Relaxed structures: Fm-3m KCl(110) on Ia-3 Y2O3(110)

6 cells of KCl(110) on 2 of Y2O3(110), with [1-1-1] along [001]; the film is strained by −2.1% and −2.1% in the plane and +1.7% along its normal. The learned potential PET-MAD placed the film on the substrate, for up to three pairs of terminations. DFT then relaxed up to 6 Å on each side of the interface, with the rest of the substrate held and the rest of the film rigid, and the same atoms of each slab alone.

The interface (54 Cl, 54 K, 120 O and 80 Y atoms), relaxed in r2SCAN+rVV10:
308
Lattice="6.1113 8.6428 0 -12.2227 8.6428 0 0 0 51.2" pbc="T T F"
O 0.858 4.26 6.735
O -2.197 12.902 6.735
O -8.394 10.981 6.798
O 0.773 10.981 6.798
Y -7.908 8.86 6.924
Y 1.259 8.86 6.924
O -2.515 5.924 6.954
O -6.718 6.985 6.996
O 2.449 6.985 6.996
O -5.571 14.566 6.954
Y 1.542 2.227 7.103
Y -4.557 6.529 7.13
Y 4.61 6.529 7.13
Y -1.514 10.87 7.103
O -0.659 1.963 7.306
Y -1.24 4.171 7.278
O -9.955 8.663 7.343
O -0.788 8.663 7.343
O -3.715 10.606 7.306
Y -4.295 12.814 7.278
Y -7.443 5.346 8.445
Y 1.724 5.346 8.445
O -5.128 5.229 8.722
O -3.915 7.834 8.679
O 5.252 7.834 8.679
O -6.97 9.462 8.744
O 2.197 9.462 8.744
O -8.183 13.872 8.722
Y -1.715 7.266 8.755
Y -7.813 11.641 8.834
Y 1.353 11.641 8.834
Y -4.771 15.909 8.755
O 2.087 3.109 9.021
O -2.564 3.384 8.976
O -0.466 5.402 8.978
O -0.969 11.751 9.021
O -5.62 12.027 8.976
O -3.521 14.044 8.978
Y -1.69 1.26 9.082
Y -4.746 9.903 9.082
O -9.899 8.544 10.391
O -0.732 8.544 10.391
O -7.11 6.441 10.466
O 2.057 6.441 10.466
Y -4.788 6.633 10.512
Y 4.379 6.633 10.512
O -0.462 2.312 10.658
Y -1.515 4.332 10.73
Y -7.643 8.645 10.744
Y 1.524 8.645 10.744
O -3.517 10.955 10.658
Y -4.57 12.975 10.73
O -2.58 6.342 10.792
O -5.636 14.985 10.792
Y -10.487 10.668 10.961
Y -1.32 10.668 10.961
O -8.169 10.855 10.962
O 0.998 10.855 10.962
O -5.371 8.72 11.054
O 3.796 8.72 11.054
O -2.583 3.242 12.43
O -5.117 5.587 12.439
Y -10.496 7.422 12.351
Y -1.329 7.422 12.351
O -5.638 11.884 12.43
O -8.173 14.229 12.439
O -0.473 5.26 12.512
O -3.529 13.903 12.512
Y -1.329 1.361 12.594
Y -7.441 5.683 12.594
Y 1.726 5.683 12.594
Y -4.385 10.004 12.594
O 2.061 3.468 12.677
O -8.306 7.841 12.75
O 0.861 7.841 12.75
O -0.994 12.111 12.677
Y -4.782 3.381 12.838
O -11.361 9.449 12.758
O -2.194 9.449 12.758
Y -7.838 12.024 12.838
O -5.25 8.638 14.146
O 3.917 8.638 14.146
Y -1.726 4.462 14.222
O -2.329 6.713 14.228
Y -4.782 13.105 14.222
O -5.385 15.356 14.228
O -8.44 10.482 14.384
O 0.727 10.482 14.384
Y 1.528 2.161 14.466
O -0.727 2.482 14.547
Y -4.583 6.482 14.466
Y 4.583 6.482 14.466
Y -1.528 10.803 14.466
O -3.782 11.125 14.547
O -6.838 6.251 14.703
O 2.329 6.251 14.703
Y -7.441 8.502 14.709
Y 1.726 8.502 14.709
O -3.917 4.326 14.785
O -6.973 12.969 14.785
Y -1.329 0.94 16.094
Y -4.385 9.583 16.094
O 2.194 3.515 16.173
O -0.862 5.123 16.181
O -0.862 12.158 16.173
O -3.917 13.766 16.181
Y -1.726 7.282 16.337
O -11.228 9.496 16.254
O -2.061 9.496 16.254
Y -7.838 11.603 16.337
Y 1.329 11.603 16.337
Y -4.782 15.924 16.337
O -8.694 7.704 16.419
O 0.473 7.704 16.419
O -4.05 7.377 16.492
O 5.117 7.377 16.492
O -6.584 9.722 16.5
O 2.583 9.722 16.5
Y -7.838 5.542 16.58
Y 1.329 5.542 16.58
O -3.782 4.231 17.889
O -6.838 12.874 17.889
O -0.994 2.119 17.97
Y 1.329 2.301 17.965
O -4.05 10.761 17.97
Y -1.726 10.944 17.965
O -6.584 6.624 18.127
O 2.583 6.624 18.127
Y -1.528 4.321 18.208
Y -7.639 8.643 18.208
Y 1.528 8.643 18.208
Y -4.583 12.964 18.208
O -8.694 10.661 18.289
O 0.473 10.661 18.289
O -2.061 6.524 18.446
O -5.117 15.167 18.446
O 0.727 4.412 18.527
Y -4.385 6.342 18.451
O -2.329 13.055 18.527
Y -7.441 14.984 18.451
Y -7.43 11.768 19.792
Y -4.374 3.101 19.868
O -8.726 7.535 19.876
O 0.477 7.565 19.934
O -11.214 9.868 19.921
O -2.08 9.909 19.925
Y -7.428 5.668 20.037
O -6.578 9.573 19.955
O 2.591 9.579 20.031
Y -1.326 1.375 20.059
Y 1.746 5.681 20.095
O 5.127 7.802 20.143
Y -4.397 10.004 20.089
O -2.166 3.56 20.232
O -5.247 5.114 20.239
O -4.052 7.784 20.168
O -8.299 13.795 20.23
Y -1.738 7.723 20.284
O -5.25 12.176 20.293
Y -4.809 16.312 20.316
O -8.495 10.968 21.546
Y -7.849 8.727 21.629
O -2.245 12.944 21.594
O 0.941 4.286 21.699
O 0.678 11.007 21.71
Y 1.336 8.775 21.761
O -2.307 6.229 21.88
O -6.835 6.788 21.95
O -5.412 14.787 21.935
Y -4.592 6.441 22.032
Y 4.545 6.566 22.03
Y -10.704 10.758 21.962
Y -1.564 10.804 21.987
O -0.715 1.976 22.143
O 2.306 6.793 22.067
Y -1.324 4.26 22.219
O -3.837 10.527 22.239
O -10.03 8.59 22.346
O -0.864 8.673 22.292
Y -4.426 12.786 22.356
O -6.926 9.476 23.438
O -8.154 13.666 23.436
Y -1.355 13.841 23.395
O -2.74 3.351 23.52
Y -7.796 11.576 23.48
Y 1.82 5.139 23.559
O 5.327 8.011 23.65
O -5.263 5.112 23.665
Y -1.717 7.361 23.699
O -3.88 7.779 23.719
O 2.2 9.434 23.735
Y -4.83 15.881 23.745
Y 1.228 11.595 23.811
Y -1.842 1.338 23.86
O -9.961 11.547 23.937
O -1.11 11.728 23.939
O -3.448 14.168 23.936
O -0.337 5.696 23.999
Y -4.933 9.701 23.975
O -5.571 11.858 24.122
K -4.58 6.157 25.951
K -3.177 12.592 26.052
Cl -0.968 2.503 26.158
Cl -1.787 8.6 26.225
K -10.422 10.396 26.174
Cl 2.543 5.306 26.352
K 2.539 8.474 26.429
Cl -4.335 16.005 26.523
Cl -5.929 9.04 26.562
Cl 1.593 11.511 26.585
K -6.968 12.045 26.608
K -0.591 5.646 26.654
Cl -1.191 13.456 28.515
K -8.085 7.76 28.586
K -0.273 10.464 28.631
Cl -3.018 6.052 28.738
Cl -4.943 12.075 28.735
K -2.352 3.08 28.796
K -3.91 9.014 28.755
Cl -8.998 10.73 28.791
Cl 0.885 7.6 28.881
Cl 4.843 8.919 28.902
K -6.011 14.979 28.866
K 2.024 4.827 29.196
K -5.195 5.431 30.878
Cl -6.087 8.339 30.946
K -11.265 9.795 30.945
Cl -0.159 3.994 31.003
Cl -2.092 9.833 31.047
K -7.033 11.218 31.044
Cl 1.85 11.193 31.033
K -3.01 12.754 30.995
Cl -4.01 15.633 31.002
K -1.133 6.918 31.053
K 2.948 8.349 31.102
Cl -8.062 14.117 31.086
K -2.075 3.317 33.276
K 1.999 4.757 33.276
Cl -3.094 6.198 33.276
K -8.187 7.638 33.276
Cl 0.98 7.638 33.276
K -4.112 9.079 33.276
Cl 5.055 9.079 33.276
Cl -9.205 10.519 33.276
K -0.038 10.519 33.276
Cl -5.131 11.96 33.276
Cl -1.057 13.4 33.276
K -6.15 14.841 33.276
Cl -0.038 4.037 35.52
K -5.131 5.478 35.52
K -1.057 6.918 35.52
Cl -6.15 8.358 35.52
K 3.017 8.358 35.52
K -11.242 9.799 35.52
Cl -2.075 9.799 35.52
K -7.168 11.239 35.52
Cl 1.999 11.239 35.52
K -3.094 12.68 35.52
Cl -8.187 14.12 35.52
Cl -4.112 15.561 35.52
K -2.075 3.317 37.764
K 1.999 4.757 37.764
Cl -3.094 6.198 37.764
K -8.187 7.638 37.764
Cl 0.98 7.638 37.764
K -4.112 9.079 37.764
Cl 5.055 9.079 37.764
Cl -9.205 10.519 37.764
K -0.038 10.519 37.764
Cl -5.131 11.96 37.764
Cl -1.057 13.4 37.764
K -6.15 14.841 37.764
Cl -0.038 4.037 40.008
K -5.131 5.478 40.008
K -1.057 6.918 40.008
Cl -6.15 8.358 40.008
K 3.017 8.358 40.008
K -11.242 9.799 40.008
Cl -2.075 9.799 40.008
K -7.168 11.239 40.008
Cl 1.999 11.239 40.008
K -3.094 12.68 40.008
Cl -8.187 14.12 40.008
Cl -4.112 15.561 40.008
K -2.075 3.32 42.279
K 2 4.761 42.279
Cl -3.095 6.202 42.269
K -8.186 7.642 42.279
Cl 0.979 7.642 42.269
K -4.112 9.082 42.279
Cl 5.054 9.083 42.269
Cl -9.206 10.523 42.269
K -0.038 10.523 42.279
Cl -5.132 11.964 42.269
Cl -1.058 13.404 42.269
K -6.149 14.844 42.279
K -5.134 5.474 44.407
K -1.06 6.914 44.407
K 3.014 8.355 44.407
K -11.246 9.795 44.407
K -7.171 11.236 44.407
K -3.097 12.676 44.407
Cl -0.034 4.037 44.46
Cl -6.146 8.359 44.46
Cl -2.071 9.799 44.46
Cl 2.003 11.24 44.46
Cl -8.183 14.121 44.46
Cl -4.109 15.561 44.46

The strained slab of Fm-3m KCl(110) alone (54 Cl and 54 K atoms), relaxed in r2SCAN+rVV10:
108
Lattice="6.1113 8.6428 0 -12.2227 8.6428 0 0 0 32" pbc="T T F"
Cl -0.025 4.053 7.062
K -5.132 5.488 7.132
K -1.059 6.929 7.136
Cl -6.135 8.376 7.061
K 3.018 8.367 7.133
K -11.246 9.809 7.136
Cl -2.064 9.815 7.065
K -7.17 11.251 7.135
Cl 2.013 11.254 7.06
K -3.096 12.691 7.136
Cl -8.172 14.135 7.061
Cl -4.101 15.579 7.061
K -2.065 3.332 9.238
K 2.009 4.773 9.24
K -8.177 7.655 9.237
K -4.105 9.092 9.243
K -0.027 10.536 9.239
K -6.139 14.856 9.242
Cl -3.095 6.21 9.277
Cl 0.979 7.653 9.275
Cl 5.052 9.091 9.28
Cl -9.208 10.533 9.277
Cl -5.131 11.974 9.279
Cl -1.054 13.415 9.276
Cl -0.033 4.054 11.514
K -5.127 5.489 11.535
K -1.054 6.931 11.534
Cl -6.144 8.372 11.514
K 3.019 8.369 11.536
K -11.24 9.813 11.535
Cl -2.069 9.815 11.515
K -7.164 11.251 11.534
Cl 2.006 11.254 11.514
K -3.091 12.694 11.533
Cl -8.181 14.134 11.516
Cl -4.106 15.578 11.515
K -2.072 3.332 13.756
K 2.002 4.772 13.756
Cl -3.09 6.212 13.756
K -8.183 7.653 13.756
Cl 0.984 7.653 13.756
K -4.109 9.093 13.756
Cl 5.058 9.093 13.756
Cl -9.202 10.534 13.756
K -0.035 10.534 13.756
Cl -5.127 11.974 13.756
Cl -1.053 13.415 13.756
K -6.146 14.855 13.756
Cl -0.035 4.052 16
K -5.127 5.492 16
K -1.053 6.933 16
Cl -6.146 8.373 16
K 3.021 8.373 16
K -11.239 9.814 16
Cl -2.072 9.814 16
K -7.165 11.254 16
Cl 2.002 11.254 16
K -3.09 12.694 16
Cl -8.183 14.135 16
Cl -4.109 15.575 16
K -2.072 3.332 18.244
K 2.002 4.772 18.244
Cl -3.09 6.212 18.244
K -8.183 7.653 18.244
Cl 0.984 7.653 18.244
K -4.109 9.093 18.244
Cl 5.058 9.093 18.244
Cl -9.202 10.534 18.244
K -0.035 10.534 18.244
Cl -5.127 11.974 18.244
Cl -1.053 13.415 18.244
K -6.146 14.855 18.244
Cl -0.035 4.052 20.487
K -5.127 5.492 20.487
K -1.053 6.933 20.487
Cl -6.146 8.373 20.487
K 3.021 8.373 20.487
K -11.239 9.814 20.487
Cl -2.072 9.814 20.487
K -7.165 11.254 20.487
Cl 2.002 11.254 20.487
K -3.09 12.694 20.487
Cl -8.183 14.135 20.487
Cl -4.109 15.575 20.487
Cl -3.091 6.216 22.748
Cl 0.983 7.657 22.748
Cl 5.057 9.097 22.748
Cl -9.202 10.538 22.748
Cl -5.128 11.978 22.748
Cl -1.054 13.419 22.748
K -2.071 3.335 22.759
K 2.003 4.775 22.759
K -8.182 7.656 22.759
K -4.108 9.097 22.759
K -0.034 10.537 22.759
K -6.145 14.859 22.759
Cl -0.031 4.052 24.94
K -5.131 5.488 24.886
K -1.057 6.929 24.886
Cl -6.142 8.373 24.94
K 3.018 8.369 24.886
K -11.242 9.81 24.886
Cl -2.068 9.814 24.94
K -7.168 11.25 24.886
Cl 2.006 11.254 24.94
K -3.094 12.691 24.886
Cl -8.179 14.135 24.94
Cl -4.105 15.576 24.94

The interface (54 Cl, 54 K, 120 O and 80 Y atoms), relaxed in r2SCAN+rVV10:
308
Lattice="6.1113 8.6428 0 -12.2227 8.6428 0 0 0 51.2" pbc="T T F"
Y 1.737 5.123 6.943
O -3.744 8.007 6.91
O 5.423 8.007 6.91
O -7.068 9.467 6.896
O 2.099 9.467 6.896
Y -1.319 13.765 6.943
O -5.24 5.138 6.984
O -8.296 13.781 6.984
O -0.431 5.522 7.106
Y -7.842 11.571 7.144
Y 1.325 11.571 7.144
O -3.487 14.165 7.106
O 2.05 3.072 7.23
Y -1.753 7.263 7.158
O -1.006 11.714 7.23
Y -4.809 15.906 7.158
O -2.675 3.271 7.292
Y -4.915 9.826 7.317
Y 4.252 9.826 7.317
O -5.731 11.913 7.292
Y -4.772 6.605 8.522
Y 4.395 6.605 8.522
O -9.924 8.548 8.522
O -0.757 8.548 8.522
O -7.128 6.404 8.653
O 2.039 6.404 8.653
O -0.489 2.272 8.807
Y -1.496 4.283 8.773
Y -7.665 8.625 8.84
Y 1.502 8.625 8.84
O -3.545 10.914 8.807
Y -4.552 12.926 8.773
O -2.563 6.33 8.928
O -5.618 14.972 8.928
Y -10.536 10.656 9.125
Y -1.369 10.656 9.125
O -5.429 8.737 9.175
O 3.738 8.737 9.175
O -8.204 10.816 9.168
O 0.963 10.816 9.168
Y -1.328 7.403 10.539
Y -4.384 16.046 10.539
O -2.573 3.25 10.586
O -5.1 5.609 10.565
O -5.628 11.893 10.586
O -8.156 14.252 10.565
Y -1.347 1.367 10.749
O -0.473 5.261 10.67
Y -4.403 10.01 10.749
O -3.529 13.904 10.67
O 2.052 3.471 10.835
Y -7.439 5.679 10.769
Y 1.728 5.679 10.769
O -1.004 12.114 10.835
O -8.332 7.836 10.911
O 0.835 7.836 10.911
O -11.372 9.431 10.924
O -2.205 9.431 10.924
Y -4.769 3.394 10.99
Y -7.825 12.037 10.99
O -5.25 8.638 12.299
O 3.917 8.638 12.299
Y -1.726 4.462 12.375
O -2.329 6.713 12.38
Y -4.782 13.105 12.375
O -5.385 15.356 12.38
O -8.44 10.482 12.537
O 0.727 10.482 12.537
Y 1.528 2.161 12.618
Y -4.583 6.482 12.618
Y 4.583 6.482 12.618
Y -1.528 10.803 12.618
O -0.727 2.482 12.7
O -3.782 11.125 12.7
O -3.917 4.326 12.938
O -6.838 6.251 12.856
O 2.329 6.251 12.856
Y -7.441 8.502 12.861
Y 1.726 8.502 12.861
O -6.973 12.969 12.938
Y -1.329 0.94 14.246
Y -4.385 9.583 14.246
O 2.194 3.515 14.326
O -0.862 5.123 14.334
O -0.862 12.158 14.326
O -3.917 13.766 14.334
O -11.228 9.496 14.407
O -2.061 9.496 14.407
Y -1.726 7.282 14.489
Y -7.838 11.603 14.489
Y 1.329 11.603 14.489
Y -4.782 15.924 14.489
O -4.05 7.377 14.645
O 5.117 7.377 14.645
O -8.694 7.704 14.572
O 0.473 7.704 14.572
Y -7.838 5.542 14.733
Y 1.329 5.542 14.733
O -6.584 9.722 14.653
O 2.583 9.722 14.653
O -3.782 4.231 16.041
O -6.838 12.874 16.041
O -0.994 2.119 16.123
Y 1.329 2.301 16.117
O -4.05 10.761 16.123
Y -1.726 10.944 16.117
O -6.584 6.624 16.279
O 2.583 6.624 16.279
Y -1.528 4.321 16.361
Y -7.639 8.643 16.361
Y 1.528 8.643 16.361
O -8.694 10.661 16.442
O 0.473 10.661 16.442
Y -4.583 12.964 16.361
Y -4.385 6.342 16.604
O -2.061 6.524 16.599
Y -7.441 14.984 16.604
O -5.117 15.167 16.599
O 0.727 4.412 16.68
O -2.329 13.055 16.68
Y -4.385 3.101 17.989
Y -7.441 11.743 17.989
O -8.694 7.563 18.068
O 0.473 7.563 18.068
O -6.584 9.582 18.149
O 2.583 9.582 18.149
O -11.228 9.908 18.076
O -2.061 9.908 18.076
Y -1.329 1.361 18.232
Y -7.441 5.683 18.232
Y 1.726 5.683 18.232
Y -4.385 10.004 18.232
O -4.05 7.79 18.314
O 5.117 7.79 18.314
O -2.194 3.52 18.387
O -5.25 5.128 18.396
O -5.25 12.163 18.387
O -8.306 13.77 18.396
Y -10.893 7.703 18.475
Y -1.726 7.703 18.475
O 0.831 4.314 19.769
Y -7.831 8.798 19.828
O -2.201 12.963 19.776
Y 1.309 8.785 19.85
O -8.429 11.044 19.855
O 0.724 11.04 19.87
O -5.379 14.819 20.033
O -2.339 6.143 20.054
Y -4.577 6.509 20.123
Y 4.582 6.484 20.081
Y -10.691 10.806 20.089
Y -1.535 10.787 20.082
O -6.825 6.82 20.172
O 2.323 6.817 20.154
O -0.727 1.901 20.337
Y -1.335 4.135 20.345
Y -4.361 12.842 20.323
O -10.015 8.664 20.431
O -3.791 10.584 20.379
O -0.884 8.618 20.459
Y -7.373 5.286 21.729
Y 1.726 5.29 21.707
O -6.906 9.501 21.74
O 5.198 7.793 21.815
O 2.18 9.461 21.805
O -8.185 13.81 21.826
O -5.096 5.199 21.892
O -3.898 7.884 21.941
Y -7.769 11.646 21.966
Y 1.335 11.638 21.987
Y -4.834 16.001 22.02
O 2.15 3.091 22.08
O -2.556 3.312 22.111
Y -1.748 7.152 22.079
O -1.024 11.672 22.095
O -3.48 14.147 22.108
O -0.482 5.285 22.18
O -5.527 12.091 22.171
Y 4.431 9.8 22.29
Y -4.735 9.954 22.404
O 2.039 6.539 23.437
O -7.037 6.52 23.49
Y 4.298 6.578 23.548
O -0.726 8.456 23.52
O -0.296 2.24 23.555
Y -7.686 8.619 23.582
O -10.001 8.718 23.572
Y -4.816 6.791 23.654
Y 1.562 8.639 23.677
Y -4.424 13.189 23.732
Y -1.452 4.139 23.775
O -5.749 14.853 23.754
O -2.72 5.966 23.904
Y -1.289 10.46 23.869
Y -10.38 10.822 23.956
O -8.13 10.833 24.019
O 0.842 10.854 24.022
O -5.571 8.86 24.106
O -3.414 11.198 24.072
O 3.732 8.614 24.158
K -5.487 16.667 25.604
Cl 0.843 4.126 25.838
K -5.128 3.996 26.013
K -1.301 6.728 26.016
K -6.331 10.636 26.027
Cl -2.516 2.873 26.11
Cl -3.414 14.595 26.155
Cl -7.582 14.26 26.288
Cl -4.943 6.95 26.534
Cl -0.96 9.638 26.6
K 3.523 8.521 26.731
K -2.631 11.949 26.804
K 2.736 4.351 28.35
Cl -8.46 10.022 28.339
K -7.447 7.099 28.408
K -0.994 3.044 28.598
Cl 5.856 8.667 28.615
K -5.488 14.347 28.61
Cl 1.654 7.228 28.696
K -3.41 8.5 28.685
Cl -4.665 11.35 28.705
Cl -0.45 12.812 28.75
Cl -2.229 5.756 28.812
K 0.728 10.051 28.987
K -4.383 5.015 30.83
K -10.422 9.331 30.775
Cl -7.478 13.621 30.836
Cl -3.378 15.075 30.796
Cl 0.847 3.574 30.891
K -0.274 6.431 30.938
Cl -5.489 7.862 30.858
K 3.793 7.861 30.873
Cl -1.398 9.322 30.946
K -6.602 10.701 30.854
Cl 2.886 10.792 30.861
K -2.454 12.189 30.939
K -1.338 2.83 33.128
K 2.736 4.27 33.128
Cl -2.356 5.711 33.128
K -7.449 7.151 33.128
Cl 1.718 7.151 33.128
K -3.375 8.591 33.128
Cl 5.792 8.591 33.128
Cl -8.468 10.032 33.128
K 0.699 10.032 33.128
Cl -4.394 11.472 33.128
Cl -0.319 12.913 33.128
K -5.412 14.353 33.128
Cl 0.699 3.55 35.372
K -4.393 4.99 35.372
K -0.319 6.431 35.372
Cl -5.412 7.871 35.372
K 3.755 7.871 35.372
K -10.505 9.312 35.372
Cl -1.338 9.312 35.372
K -6.431 10.752 35.372
Cl 2.736 10.752 35.372
K -2.356 12.193 35.372
Cl -7.449 13.633 35.372
Cl -3.375 15.074 35.372
K -1.338 2.83 37.616
K 2.736 4.27 37.616
Cl -2.356 5.711 37.616
K -7.449 7.151 37.616
Cl 1.718 7.151 37.616
K -3.375 8.591 37.616
Cl 5.792 8.591 37.616
Cl -8.468 10.032 37.616
K 0.699 10.032 37.616
Cl -4.394 11.472 37.616
Cl -0.319 12.913 37.616
K -5.412 14.353 37.616
Cl 0.699 3.55 39.86
K -4.393 4.99 39.86
K -0.319 6.431 39.86
Cl -5.412 7.871 39.86
K 3.755 7.871 39.86
K -10.505 9.312 39.86
Cl -1.338 9.312 39.86
K -6.431 10.752 39.86
Cl 2.736 10.752 39.86
K -2.356 12.193 39.86
Cl -7.449 13.633 39.86
Cl -3.375 15.074 39.86
K -1.337 2.833 42.131
K 2.737 4.274 42.131
Cl -2.357 5.715 42.121
K -7.448 7.154 42.131
Cl 1.717 7.155 42.121
K -3.374 8.595 42.131
Cl 5.791 8.595 42.121
Cl -8.468 10.036 42.121
K 0.7 10.035 42.131
Cl -4.394 11.476 42.121
Cl -0.32 12.917 42.121
K -5.411 14.357 42.131
Cl 0.703 3.55 44.312
K -4.397 4.987 44.258
K -0.323 6.427 44.258
Cl -5.408 7.872 44.312
K 3.752 7.867 44.258
K -10.508 9.308 44.258
Cl -1.334 9.312 44.312
K -6.434 10.748 44.258
Cl 2.74 10.752 44.312
K -2.36 12.189 44.258
Cl -7.445 13.633 44.312
Cl -3.371 15.074 44.312
